Relaxed structures from a DFT study of the reaction As (adatom) + Si (top layer) → As (top layer) + Si (adatom) (an adatom's exchange into the top layer) on clean Si(001)-2×1, strained by −3.0% in its plane

They can include metastable forms and reference structures, such as a clean host or a free molecule. Learned potentials proposed many of the starting structures, and made any amorphous part.

A slab (AsH32Si112, net moment 1 μB), relaxed in r2SCAN+rVV10 with the first 64 atoms held:
145
Lattice="14.9135 0 0 0 14.9135 0 0 0 25" pbc="T T F"
H 1.864 0.753 6
H 5.593 0.753 6
H 9.321 0.753 6
H 13.049 0.753 6
H 1.864 2.975 6
H 5.593 2.975 6
H 9.321 2.975 6
H 13.049 2.975 6
H 1.864 4.482 6
H 5.593 4.482 6
H 9.321 4.482 6
H 13.049 4.482 6
H 1.864 6.704 6
H 5.593 6.704 6
H 9.321 6.704 6
H 13.049 6.704 6
H 1.864 8.21 6
H 5.593 8.21 6
H 9.321 8.21 6
H 13.049 8.21 6
H 1.864 10.432 6
H 5.593 10.432 6
H 9.321 10.432 6
H 13.049 10.432 6
H 1.864 11.938 6
H 5.593 11.938 6
H 9.321 11.938 6
H 13.049 11.938 6
H 1.864 14.16 6
H 5.593 14.16 6
H 9.321 14.16 6
H 13.049 14.16 6
Si 1.864 1.864 6.993
Si 5.593 1.864 6.993
Si 9.321 1.864 6.993
Si 13.049 1.864 6.993
Si 1.864 5.593 6.993
Si 5.593 5.593 6.993
Si 9.321 5.593 6.993
Si 13.049 5.593 6.993
Si 1.864 9.321 6.993
Si 5.593 9.321 6.993
Si 9.321 9.321 6.993
Si 13.049 9.321 6.993
Si 1.864 13.049 6.993
Si 5.593 13.049 6.993
Si 9.321 13.049 6.993
Si 13.049 13.049 6.993
Si 0 1.864 8.38
Si 3.728 1.864 8.38
Si 7.457 1.864 8.38
Si 11.185 1.864 8.38
Si 0 5.593 8.38
Si 3.728 5.593 8.38
Si 7.457 5.593 8.38
Si 11.185 5.593 8.38
Si 0 9.321 8.38
Si 3.728 9.321 8.38
Si 7.457 9.321 8.38
Si 11.185 9.321 8.38
Si 0 13.049 8.38
Si 3.728 13.049 8.38
Si 7.457 13.049 8.38
Si 11.185 13.049 8.38
Si 3.749 -0.001 9.764
Si 7.397 0 9.769
Si 3.793 3.728 9.773
Si 7.436 3.728 9.771
Si 11.232 3.728 9.775
Si 14.892 3.729 9.769
Si 3.749 7.457 9.764
Si 7.396 7.457 9.768
Si 11.208 7.459 9.759
Si 14.858 7.459 9.765
Si 3.788 11.185 9.769
Si 7.438 11.185 9.768
Si 11.243 11.185 9.773
Si 14.89 11.185 9.769
Si 11.208 14.911 9.759
Si 14.858 14.911 9.765
Si 1.844 0 11.063
Si 9.306 0.001 11.055
Si 1.887 3.729 11.064
Si 9.334 3.729 11.084
Si 1.845 7.457 11.063
Si 9.305 7.457 11.053
Si 1.884 11.186 11.064
Si 9.341 11.186 11.072
Si 5.563 -0.001 11.243
Si 13.068 3.729 11.244
Si 5.563 7.457 11.244
Si 13.025 7.467 11.234
Si 5.62 11.185 11.245
Si 13.025 14.903 11.234
Si 5.622 3.728 11.257
Si 13.073 11.185 11.254
Si 1.866 1.863 12.427
Si 9.287 1.852 12.431
Si 1.867 5.594 12.428
Si 9.287 5.607 12.428
Si 1.86 9.321 12.426
Si 9.312 9.315 12.428
Si 1.86 13.05 12.427
Si 9.311 13.056 12.429
Si 5.596 1.853 12.683
Si 13.071 1.851 12.659
Si 5.597 5.602 12.683
Si 13.07 5.605 12.659
Si 5.589 9.321 12.674
Si 13.042 9.318 12.684
Si 5.589 13.049 12.673
Si 13.041 13.053 12.683
Si 11.107 1.857 13.934
Si 11.104 5.603 13.933
Si 0.093 1.739 13.979
Si 7.551 1.737 13.978
Si 3.642 1.982 13.978
Si 3.643 5.476 13.979
Si 0.092 5.715 13.98
Si 7.553 5.718 13.978
Si 0.085 9.2 13.979
Si 7.536 9.2 13.983
Si 3.637 9.439 13.976
Si 11.085 9.444 13.985
Si 3.638 12.932 13.977
Si 11.085 12.929 13.986
Si 0.084 13.168 13.979
Si 7.535 13.167 13.982
Si 2.735 0.002 14.722
Si 0.988 3.727 14.718
Si 2.736 7.456 14.722
Si 0.988 11.184 14.72
Si 8.443 11.184 14.715
Si 10.116 7.509 14.757
Si 10.117 14.865 14.757
Si 8.071 3.727 15.067
Si 10.434 3.729 15.106
Si 3.19 3.728 15.513
Si 0.533 7.458 15.52
Si 7.917 7.458 15.544
Si 3.19 11.185 15.512
Si 10.643 11.186 15.517
Si 0.532 14.91 15.52
Si 7.917 14.909 15.543
As 9.23 3.707 17.127

A slab (AsH32Si112, net moment 1 μB), relaxed in r2SCAN+rVV10 with the first 64 atoms held:
145
Lattice="14.9135 0 0 0 14.9135 0 0 0 25" pbc="T T F"
H 1.864 0.753 6
H 5.593 0.753 6
H 9.321 0.753 6
H 13.049 0.753 6
H 1.864 2.975 6
H 5.593 2.975 6
H 9.321 2.975 6
H 13.049 2.975 6
H 1.864 4.482 6
H 5.593 4.482 6
H 9.321 4.482 6
H 13.049 4.482 6
H 1.864 6.704 6
H 5.593 6.704 6
H 9.321 6.704 6
H 13.049 6.704 6
H 1.864 8.21 6
H 5.593 8.21 6
H 9.321 8.21 6
H 13.049 8.21 6
H 1.864 10.432 6
H 5.593 10.432 6
H 9.321 10.432 6
H 13.049 10.432 6
H 1.864 11.938 6
H 5.593 11.938 6
H 9.321 11.938 6
H 13.049 11.938 6
H 1.864 14.16 6
H 5.593 14.16 6
H 9.321 14.16 6
H 13.049 14.16 6
Si 1.864 1.864 6.993
Si 5.593 1.864 6.993
Si 9.321 1.864 6.993
Si 13.049 1.864 6.993
Si 1.864 5.593 6.993
Si 5.593 5.593 6.993
Si 9.321 5.593 6.993
Si 13.049 5.593 6.993
Si 1.864 9.321 6.993
Si 5.593 9.321 6.993
Si 9.321 9.321 6.993
Si 13.049 9.321 6.993
Si 1.864 13.049 6.993
Si 5.593 13.049 6.993
Si 9.321 13.049 6.993
Si 13.049 13.049 6.993
Si 0 1.864 8.38
Si 3.728 1.864 8.38
Si 7.457 1.864 8.38
Si 11.185 1.864 8.38
Si 0 5.593 8.38
Si 3.728 5.593 8.38
Si 7.457 5.593 8.38
Si 11.185 5.593 8.38
Si 0 9.321 8.38
Si 3.728 9.321 8.38
Si 7.457 9.321 8.38
Si 11.185 9.321 8.38
Si 0 13.049 8.38
Si 3.728 13.049 8.38
Si 7.457 13.049 8.38
Si 11.185 13.049 8.38
Si 7.415 3.718 9.748
Si 7.458 7.467 9.747
Si 3.781 0.002 9.778
Si 7.421 0.004 9.778
Si 11.242 -0.001 9.767
Si 14.904 0.002 9.776
Si 3.74 3.729 9.761
Si 11.2 3.726 9.76
Si 14.851 3.729 9.772
Si 3.767 7.455 9.771
Si 11.248 7.458 9.766
Si 14.894 7.457 9.772
Si 3.747 11.183 9.768
Si 7.393 11.185 9.772
Si 11.208 11.187 9.762
Si 14.87 11.18 9.783
Si 1.892 0.013 11.098
Si 9.338 0.001 11.063
Si 1.842 3.714 11.074
Si 9.299 3.725 11.063
Si 1.876 7.44 11.1
Si 9.346 7.457 11.065
Si 1.862 11.163 11.097
Si 9.301 11.188 11.058
Si 5.586 3.689 11.192
Si 13.008 3.719 11.236
Si 5.634 7.497 11.189
Si 13.071 7.459 11.246
Si 13.021 11.188 11.242
Si 13.073 14.909 11.239
Si 5.601 0.02 11.273
Si 5.557 11.197 11.253
Si 9.312 1.864 12.43
Si 1.712 5.564 12.448
Si 9.296 5.59 12.424
Si 9.322 9.326 12.422
Si 1.866 13.043 12.441
Si 9.318 13.049 12.424
Si 1.878 1.879 12.472
Si 5.688 5.594 12.516
Si 1.857 9.292 12.479
Si 5.556 1.894 12.717
Si 13.041 1.855 12.665
Si 13.005 5.583 12.655
Si 5.603 9.321 12.674
Si 13.041 9.331 12.671
Si 13.05 13.05 12.677
Si 5.58 13.058 12.693
Si 3.708 5.609 13.686
Si 11.094 1.746 13.975
Si 0.066 1.987 13.971
Si 7.532 1.991 13.978
Si 7.516 5.475 13.976
Si 14.904 5.452 14.001
Si 11.069 5.707 13.967
Si 11.092 9.202 13.976
Si 3.674 9.261 14.023
Si 0.072 9.418 13.977
Si 7.55 9.452 13.971
Si 0.088 12.942 13.983
Si 7.543 12.937 13.975
Si 3.632 13.197 14.007
Si 11.095 13.168 13.975
Si 3.606 1.888 14.063
Si 0.977 0.017 14.727
Si 8.441 0.01 14.72
Si 10.178 3.724 14.716
Si 8.427 7.458 14.707
Si 10.191 11.186 14.72
Si 2.695 11.229 14.773
Si 2.694 3.839 15.051
Si 2.84 7.344 15.092
Si 0.504 7.434 15.087
Si 10.644 0.001 15.509
Si 3.174 0.052 15.515
Si 0.384 3.715 15.547
Si 7.97 3.733 15.516
Si 10.628 7.451 15.506
Si 0.487 11.182 15.506
Si 7.987 11.193 15.516
As 4.052 5.54 16.051

A slab (AsH32Si112, net moment 1 μB), relaxed in r2SCAN+rVV10 with the first 64 atoms held:
145
Lattice="14.9135 0 0 0 14.9135 0 0 0 25" pbc="T T F"
H 1.864 0.753 6
H 5.593 0.753 6
H 9.321 0.753 6
H 13.049 0.753 6
H 1.864 2.975 6
H 5.593 2.975 6
H 9.321 2.975 6
H 13.049 2.975 6
H 1.864 4.482 6
H 5.593 4.482 6
H 9.321 4.482 6
H 13.049 4.482 6
H 1.864 6.704 6
H 5.593 6.704 6
H 9.321 6.704 6
H 13.049 6.704 6
H 1.864 8.21 6
H 5.593 8.21 6
H 9.321 8.21 6
H 13.049 8.21 6
H 1.864 10.432 6
H 5.593 10.432 6
H 9.321 10.432 6
H 13.049 10.432 6
H 1.864 11.938 6
H 5.593 11.938 6
H 9.321 11.938 6
H 13.049 11.938 6
H 1.864 14.16 6
H 5.593 14.16 6
H 9.321 14.16 6
H 13.049 14.16 6
Si 1.864 1.864 6.993
Si 5.593 1.864 6.993
Si 9.321 1.864 6.993
Si 13.049 1.864 6.993
Si 1.864 5.593 6.993
Si 5.593 5.593 6.993
Si 9.321 5.593 6.993
Si 13.049 5.593 6.993
Si 1.864 9.321 6.993
Si 5.593 9.321 6.993
Si 9.321 9.321 6.993
Si 13.049 9.321 6.993
Si 1.864 13.049 6.993
Si 5.593 13.049 6.993
Si 9.321 13.049 6.993
Si 13.049 13.049 6.993
Si 0 1.864 8.38
Si 3.728 1.864 8.38
Si 7.457 1.864 8.38
Si 11.185 1.864 8.38
Si 0 5.593 8.38
Si 3.728 5.593 8.38
Si 7.457 5.593 8.38
Si 11.185 5.593 8.38
Si 0 9.321 8.38
Si 3.728 9.321 8.38
Si 7.457 9.321 8.38
Si 11.185 9.321 8.38
Si 0 13.049 8.38
Si 3.728 13.049 8.38
Si 7.457 13.049 8.38
Si 11.185 13.049 8.38
Si 3.728 7.446 9.747
Si 3.77 11.196 9.748
Si 14.857 0.001 9.767
Si 3.793 3.728 9.773
Si 7.438 3.731 9.768
Si 11.229 3.734 9.783
Si 14.891 3.727 9.762
Si 7.418 7.459 9.771
Si 11.205 7.456 9.772
Si 14.851 7.455 9.766
Si 7.447 11.185 9.762
Si 11.246 11.185 9.772
Si 14.898 11.187 9.76
Si 3.764 14.909 9.778
Si 7.404 14.911 9.778
Si 11.195 14.911 9.776
Si 1.884 3.724 11.058
Si 9.324 3.748 11.097
Si 1.839 7.454 11.065
Si 9.309 7.471 11.1
Si 1.886 11.187 11.063
Si 9.345 11.197 11.078
Si 1.848 14.911 11.062
Si 9.294 14.898 11.097
Si 13.026 0.005 11.238
Si 13.078 3.725 11.242
Si 5.552 7.418 11.19
Si 13.028 7.455 11.246
Si 5.599 11.226 11.192
Si 13.09 11.195 11.236
Si 5.628 3.718 11.253
Si 5.585 14.895 11.273
Si 1.867 1.862 12.425
Si 9.319 1.867 12.438
Si 1.862 5.586 12.422
Si 1.888 9.321 12.425
Si 1.872 13.048 12.429
Si 9.326 5.618 12.479
Si 5.496 9.322 12.516
Si 9.469 9.344 12.451
Si 9.307 13.034 12.474
Si 5.605 1.857 12.692
Si 13.049 1.863 12.676
Si 5.582 5.595 12.675
Si 13.058 5.583 12.671
Si 13.093 9.331 12.655
Si 5.63 13.022 12.717
Si 13.057 13.059 12.665
Si 7.474 9.317 13.689
Si 0.09 1.747 13.975
Si 7.554 1.719 14.004
Si 3.643 1.979 13.976
Si 11.097 1.968 13.98
Si 3.635 5.464 13.97
Si 11.113 5.494 13.976
Si 0.092 5.713 13.976
Si 7.51 5.659 14.025
Si 0.115 9.208 13.966
Si 3.668 9.442 13.977
Si 11.194 9.461 14.001
Si 3.652 12.925 13.976
Si 11.12 12.926 13.973
Si 0.091 13.169 13.975
Si 7.579 13.031 14.065
Si 0.993 3.729 14.72
Si 2.757 7.459 14.707
Si 1.007 11.191 14.715
Si 2.744 14.907 14.719
Si 10.207 14.894 14.73
Si 8.489 3.69 14.771
Si 10.685 7.479 15.086
Si 8.35 7.574 15.088
Si 8.489 11.078 15.051
Si 0.541 0 15.509
Si 3.197 3.724 15.516
Si 10.696 3.729 15.5
Si 0.556 7.464 15.506
Si 3.215 11.184 15.516
Si 10.801 11.197 15.547
Si 8.009 14.867 15.518
As 7.138 9.37 16.055

A slab (AsH32Si112, net moment 3 μB), relaxed in r2SCAN+rVV10 with the first 64 atoms held:
145
Lattice="14.9135 0 0 0 14.9135 0 0 0 25" pbc="T T F"
H 1.864 0.753 6
H 5.593 0.753 6
H 9.321 0.753 6
H 13.049 0.753 6
H 1.864 2.975 6
H 5.593 2.975 6
H 9.321 2.975 6
H 13.049 2.975 6
H 1.864 4.482 6
H 5.593 4.482 6
H 9.321 4.482 6
H 13.049 4.482 6
H 1.864 6.704 6
H 5.593 6.704 6
H 9.321 6.704 6
H 13.049 6.704 6
H 1.864 8.21 6
H 5.593 8.21 6
H 9.321 8.21 6
H 13.049 8.21 6
H 1.864 10.432 6
H 5.593 10.432 6
H 9.321 10.432 6
H 13.049 10.432 6
H 1.864 11.938 6
H 5.593 11.938 6
H 9.321 11.938 6
H 13.049 11.938 6
H 1.864 14.16 6
H 5.593 14.16 6
H 9.321 14.16 6
H 13.049 14.16 6
Si 1.864 1.864 6.993
Si 5.593 1.864 6.993
Si 9.321 1.864 6.993
Si 13.049 1.864 6.993
Si 1.864 5.593 6.993
Si 5.593 5.593 6.993
Si 9.321 5.593 6.993
Si 13.049 5.593 6.993
Si 1.864 9.321 6.993
Si 5.593 9.321 6.993
Si 9.321 9.321 6.993
Si 13.049 9.321 6.993
Si 1.864 13.049 6.993
Si 5.593 13.049 6.993
Si 9.321 13.049 6.993
Si 13.049 13.049 6.993
Si 0 1.864 8.38
Si 3.728 1.864 8.38
Si 7.457 1.864 8.38
Si 11.185 1.864 8.38
Si 0 5.593 8.38
Si 3.728 5.593 8.38
Si 7.457 5.593 8.38
Si 11.185 5.593 8.38
Si 0 9.321 8.38
Si 3.728 9.321 8.38
Si 7.457 9.321 8.38
Si 11.185 9.321 8.38
Si 0 13.049 8.38
Si 3.728 13.049 8.38
Si 7.457 13.049 8.38
Si 11.185 13.049 8.38
Si 3.727 0.007 9.748
Si 3.727 7.45 9.748
Si 7.428 0.007 9.755
Si 3.786 3.728 9.769
Si 7.441 3.729 9.769
Si 11.25 3.728 9.772
Si 14.894 3.729 9.774
Si 7.428 7.45 9.755
Si 11.223 7.463 9.785
Si 14.844 7.461 9.786
Si 3.774 11.185 9.756
Si 7.439 11.185 9.755
Si 11.251 11.185 9.776
Si 14.868 11.185 9.766
Si 11.224 14.907 9.784
Si 14.844 14.909 9.787
Si 1.864 11.185 11.04
Si 1.889 3.728 11.075
Si 9.349 3.729 11.069
Si 1.839 7.46 11.076
Si 9.316 7.465 11.082
Si 9.343 11.186 11.057
Si 1.84 14.909 11.075
Si 9.316 14.904 11.081
Si 5.569 0.059 11.162
Si 5.618 3.729 11.241
Si 5.568 7.399 11.162
Si 5.61 11.186 11.206
Si 13.076 3.728 11.262
Si 13.027 7.495 11.31
Si 13.067 11.186 11.286
Si 13.026 14.876 11.31
Si 1.859 1.861 12.439
Si 9.321 1.864 12.434
Si 1.859 5.595 12.441
Si 9.32 5.592 12.437
Si 1.81 9.341 12.41
Si 9.292 9.341 12.434
Si 1.809 13.028 12.41
Si 9.292 13.03 12.436
Si 5.607 9.252 12.537
Si 5.606 13.12 12.537
Si 5.584 1.867 12.663
Si 13.044 1.859 12.702
Si 5.584 5.591 12.663
Si 13.043 5.597 12.702
Si 13.071 9.373 12.789
Si 13.069 12.998 12.79
Si 3.684 9.315 13.81
Si 3.683 13.057 13.808
Si 7.489 9.193 13.884
Si 7.488 13.179 13.885
Si 0.09 1.747 13.999
Si 7.53 1.75 13.966
Si 3.645 1.988 13.985
Si 11.085 1.98 14.005
Si 3.646 5.47 13.985
Si 11.086 5.476 14.006
Si 0.089 5.708 14
Si 7.528 5.709 13.97
Si 11.028 9.428 14.036
Si 11.027 12.942 14.038
Si 0.177 9.31 14.074
Si 0.176 13.06 14.075
Si 2.715 0.028 14.737
Si 10.113 0.023 14.734
Si 1.001 3.728 14.733
Si 8.428 3.729 14.726
Si 2.717 7.43 14.737
Si 10.114 7.434 14.733
Si 7.471 11.186 15.064
Si 3.507 11.186 15.156
Si 0.991 11.185 15.275
Si 10.038 11.184 15.294
Si 3.208 3.729 15.521
Si 10.626 3.728 15.531
Si 0.529 7.469 15.524
Si 7.903 7.483 15.48
Si 0.528 14.901 15.525
Si 7.902 14.891 15.479
As 5.523 11.18 16.641

A slab (AsH32Si112, net moment 1 μB), relaxed in r2SCAN+rVV10 with the first 64 atoms held:
145
Lattice="14.9135 0 0 0 14.9135 0 0 0 22.5" pbc="T T F"
H 1.864 0.753 6
H 5.593 0.753 6
H 9.321 0.753 6
H 13.049 0.753 6
H 1.864 2.975 6
H 5.593 2.975 6
H 9.321 2.975 6
H 13.049 2.975 6
H 1.864 4.482 6
H 5.593 4.482 6
H 9.321 4.482 6
H 13.049 4.482 6
H 1.864 6.704 6
H 5.593 6.704 6
H 9.321 6.704 6
H 13.049 6.704 6
H 1.864 8.21 6
H 5.593 8.21 6
H 9.321 8.21 6
H 13.049 8.21 6
H 1.864 10.432 6
H 5.593 10.432 6
H 9.321 10.432 6
H 13.049 10.432 6
H 1.864 11.938 6
H 5.593 11.938 6
H 9.321 11.938 6
H 13.049 11.938 6
H 1.864 14.16 6
H 5.593 14.16 6
H 9.321 14.16 6
H 13.049 14.16 6
Si 1.864 1.864 6.993
Si 5.593 1.864 6.993
Si 9.321 1.864 6.993
Si 13.049 1.864 6.993
Si 1.864 5.593 6.993
Si 5.593 5.593 6.993
Si 9.321 5.593 6.993
Si 13.049 5.593 6.993
Si 1.864 9.321 6.993
Si 5.593 9.321 6.993
Si 9.321 9.321 6.993
Si 13.049 9.321 6.993
Si 1.864 13.049 6.993
Si 5.593 13.049 6.993
Si 9.321 13.049 6.993
Si 13.049 13.049 6.993
Si 0 1.864 8.38
Si 3.728 1.864 8.38
Si 7.457 1.864 8.38
Si 11.185 1.864 8.38
Si 0 5.593 8.38
Si 3.728 5.593 8.38
Si 7.457 5.593 8.38
Si 11.185 5.593 8.38
Si 0 9.321 8.38
Si 3.728 9.321 8.38
Si 7.457 9.321 8.38
Si 11.185 9.321 8.38
Si 0 13.049 8.38
Si 3.728 13.049 8.38
Si 7.457 13.049 8.38
Si 11.185 13.049 8.38
Si 7.415 3.718 9.748
Si 7.459 7.467 9.746
Si 3.782 0.002 9.778
Si 7.421 0.004 9.778
Si 11.242 -0.001 9.767
Si 14.904 0.002 9.776
Si 3.74 3.729 9.761
Si 11.2 3.726 9.76
Si 14.851 3.729 9.771
Si 3.768 7.455 9.771
Si 11.248 7.458 9.766
Si 14.894 7.457 9.772
Si 3.747 11.183 9.769
Si 7.393 11.185 9.772
Si 11.208 11.186 9.762
Si 14.869 11.18 9.783
Si 1.892 0.013 11.097
Si 9.338 0.001 11.062
Si 1.841 3.713 11.075
Si 9.299 3.724 11.064
Si 1.877 7.44 11.099
Si 9.346 7.458 11.065
Si 1.861 11.164 11.097
Si 9.302 11.188 11.058
Si 5.586 3.689 11.193
Si 13.008 3.718 11.236
Si 5.635 7.498 11.189
Si 13.071 7.459 11.246
Si 13.021 11.188 11.242
Si 13.073 14.909 11.239
Si 5.601 0.02 11.273
Si 5.558 11.198 11.253
Si 9.313 1.863 12.432
Si 1.713 5.564 12.446
Si 9.297 5.59 12.423
Si 9.323 9.326 12.423
Si 1.867 13.044 12.442
Si 9.319 13.049 12.423
Si 1.879 1.878 12.473
Si 5.689 5.595 12.515
Si 1.859 9.293 12.477
Si 5.557 1.894 12.717
Si 13.041 1.854 12.665
Si 13.004 5.582 12.655
Si 5.605 9.321 12.674
Si 13.041 9.33 12.671
Si 13.05 13.05 12.677
Si 5.581 13.059 12.693
Si 3.709 5.608 13.685
Si 11.095 1.744 13.978
Si 0.066 1.987 13.971
Si 7.532 1.994 13.98
Si 7.517 5.477 13.975
Si 14.905 5.451 14
Si 11.069 5.704 13.966
Si 11.093 9.201 13.977
Si 3.675 9.262 14.023
Si 0.073 9.419 13.977
Si 7.55 9.455 13.973
Si 0.088 12.943 13.982
Si 7.545 12.939 13.974
Si 3.634 13.198 14.007
Si 11.095 13.166 13.974
Si 3.607 1.886 14.063
Si 0.979 0.018 14.727
Si 8.443 0.012 14.719
Si 10.179 3.721 14.718
Si 8.429 7.46 14.706
Si 10.193 11.185 14.722
Si 2.697 11.229 14.775
Si 2.695 3.839 15.049
Si 2.843 7.345 15.091
Si 0.506 7.434 15.083
Si 3.175 0.052 15.517
Si 0.385 3.715 15.546
Si 7.97 3.736 15.516
Si 10.63 7.449 15.506
Si 0.489 11.183 15.505
Si 7.989 11.196 15.517
Si 10.645 14.911 15.51
As 4.053 5.54 16.051

A slab (AsH32Si112, net moment 1 μB), relaxed in r2SCAN+rVV10 with the first 64 atoms held:
145
Lattice="14.9135 0 0 0 14.9135 0 0 0 22.5" pbc="T T F"
H 1.864 0.753 6
H 5.593 0.753 6
H 9.321 0.753 6
H 13.049 0.753 6
H 1.864 2.975 6
H 5.593 2.975 6
H 9.321 2.975 6
H 13.049 2.975 6
H 1.864 4.482 6
H 5.593 4.482 6
H 9.321 4.482 6
H 13.049 4.482 6
H 1.864 6.704 6
H 5.593 6.704 6
H 9.321 6.704 6
H 13.049 6.704 6
H 1.864 8.21 6
H 5.593 8.21 6
H 9.321 8.21 6
H 13.049 8.21 6
H 1.864 10.432 6
H 5.593 10.432 6
H 9.321 10.432 6
H 13.049 10.432 6
H 1.864 11.938 6
H 5.593 11.938 6
H 9.321 11.938 6
H 13.049 11.938 6
H 1.864 14.16 6
H 5.593 14.16 6
H 9.321 14.16 6
H 13.049 14.16 6
Si 1.864 1.864 6.993
Si 5.593 1.864 6.993
Si 9.321 1.864 6.993
Si 13.049 1.864 6.993
Si 1.864 5.593 6.993
Si 5.593 5.593 6.993
Si 9.321 5.593 6.993
Si 13.049 5.593 6.993
Si 1.864 9.321 6.993
Si 5.593 9.321 6.993
Si 9.321 9.321 6.993
Si 13.049 9.321 6.993
Si 1.864 13.049 6.993
Si 5.593 13.049 6.993
Si 9.321 13.049 6.993
Si 13.049 13.049 6.993
Si 0 1.864 8.38
Si 3.728 1.864 8.38
Si 7.457 1.864 8.38
Si 11.185 1.864 8.38
Si 0 5.593 8.38
Si 3.728 5.593 8.38
Si 7.457 5.593 8.38
Si 11.185 5.593 8.38
Si 0 9.321 8.38
Si 3.728 9.321 8.38
Si 7.457 9.321 8.38
Si 11.185 9.321 8.38
Si 0 13.049 8.38
Si 3.728 13.049 8.38
Si 7.457 13.049 8.38
Si 11.185 13.049 8.38
Si 3.772 0.005 9.782
Si 11.254 0.006 9.778
Si 14.891 0.001 9.769
Si 3.75 3.724 9.766
Si 7.406 3.724 9.758
Si 11.194 3.721 9.756
Si 14.852 3.728 9.761
Si 3.792 7.463 9.766
Si 7.438 7.459 9.766
Si 11.244 7.461 9.765
Si 14.898 7.459 9.766
Si 3.751 11.182 9.766
Si 7.388 11.18 9.775
Si 11.203 11.188 9.765
Si 14.861 11.183 9.775
Si 7.435 14.91 9.765
Si 1.864 0.024 11.091
Si 1.836 3.721 11.059
Si 9.299 3.725 11.065
Si 1.894 7.482 11.063
Si 9.343 7.455 11.064
Si 1.855 11.181 11.073
Si 9.296 11.186 11.063
Si 9.343 14.909 11.062
Si 5.583 3.7 11.224
Si 13.013 3.708 11.218
Si 5.619 7.451 11.245
Si 13.076 7.475 11.238
Si 13.021 11.205 11.244
Si 5.618 14.893 11.242
Si 13.089 0.024 11.267
Si 5.554 11.157 11.263
Si 9.328 1.859 12.424
Si 1.923 5.603 12.374
Si 9.333 5.59 12.429
Si 9.307 9.321 12.422
Si 9.32 13.048 12.432
Si 1.861 13.053 12.419
Si 1.856 1.891 12.467
Si 1.834 9.324 12.461
Si 5.64 5.567 12.637
Si 13.013 5.572 12.608
Si 5.6 1.842 12.665
Si 13.083 1.897 12.715
Si 5.563 9.287 12.714
Si 13.038 9.345 12.674
Si 5.589 13.027 12.678
Si 13.052 13.069 12.684
Si 0.101 5.62 13.791
Si 3.632 1.775 13.935
Si 3.683 5.488 13.884
Si 11.104 1.752 13.974
Si 7.548 1.971 13.97
Si 7.558 5.457 13.979
Si 11.112 5.713 13.977
Si 3.592 9.178 14.039
Si 11.086 9.214 13.968
Si 7.537 9.425 13.984
Si 0.075 9.533 13.982
Si 7.54 12.92 13.982
Si 0.101 13.007 13.973
Si 3.629 13.12 13.966
Si 11.098 13.176 13.984
Si 0.11 2.059 14.084
Si 10.199 3.733 14.718
Si 8.454 7.443 14.72
Si 10.19 11.195 14.724
Si 8.446 14.903 14.722
Si 1.041 0.062 14.754
Si 2.676 11.166 14.768
Si 0.503 7.51 15.02
As 3.369 3.661 15.35
Si 0.955 3.969 15.278
Si 3.048 7.24 15.293
Si 3.252 0.003 15.462
Si 10.65 0.009 15.516
Si 7.997 3.713 15.515
Si 10.662 7.464 15.507
Si 7.987 11.175 15.517
Si 0.474 11.262 15.54
Si 1.41 6.157 16.634
